Relaxed point defects in Cs2Ge2O3 (I213)

Each is one defect in a periodic cell, named by the atoms that it adds and removes. Nearby atoms may have rearranged, and its site needn't be the most stable one. Unless it was free, the lattice is the bulk crystal's, which may come from another functional.

Ge in place of one Cs atom (Cs15Ge17O24, charge +1), loosely relaxed in r2SCAN:
56
Lattice="-8.6146 -8.6146 0 -8.6146 0 -8.6146 0 -8.6146 -8.6146" pbc="T T T"
Ge -16.779 -16.926 -16.892
Ge -14.772 -15.089 -15.885
Cs -11.001 -10.629 -15.215
O -8.514 -8.795 -15.181
Ge -8.339 -8.919 -13.267
Ge -8.951 -12.629 -13.24
O -8.706 -10.762 -13.161
O -6.503 -8.989 -12.983
O -10.806 -12.697 -12.933
Ge -4.645 -8.932 -12.711
Ge -12.656 -12.604 -12.59
O -12.9 -10.71 -12.591
Ge -13.252 -8.879 -12.575
Cs -10.694 -15.295 -11.076
Cs -6.584 -6.323 -11.119
Cs -10.564 -6.576 -10.963
O -4.582 -8.598 -10.849
O -12.627 -12.883 -10.715
Cs -15.268 -11.026 -10.672
O -13.471 -8.585 -10.665
Cs -6.639 -10.892 -10.644
Cs -10.578 -10.628 -10.634
Ge -4.628 -8.333 -8.976
Ge -12.461 -13.277 -8.892
Ge -13.063 -8.245 -8.932
O -4.325 -6.468 -8.903
Ge -12.695 -4.431 -8.937
O -10.542 -13.521 -8.768
O -6.485 -8.367 -8.677
O -13.406 -6.305 -8.733
O -10.89 -4.699 -8.61
Ge -8.344 -8.319 -8.367
O -8.631 -6.448 -8.405
Ge -8.803 -13.116 -8.288
Ge -8.994 -4.614 -8.344
O -7.921 -14.984 -8.109
O -14.821 -8.274 -8.047
Cs -6.312 -10.993 -6.587
Cs -10.964 -10.541 -6.584
Cs -6.326 -2.436 -6.567
O -9.02 -12.787 -6.499
O -8.381 -8.636 -6.505
O -8.931 -4.302 -6.493
Cs -6.305 -6.337 -6.402
Cs -10.994 -6.589 -6.278
Cs -2.27 -6.619 -6.3
Ge -8.92 -12.61 -4.624
Ge -8.331 -8.886 -4.643
O -8.658 -10.74 -4.528
O -6.456 -8.871 -4.369
O -2.162 -4.081 -4.269
O -4.308 -2.185 -4.068
Ge -4.026 -4.037 -4.045
Cs -6.701 -6.253 -2.514
O -4.105 -4.386 -2.175
Cs -2.022 -1.968 -2.039
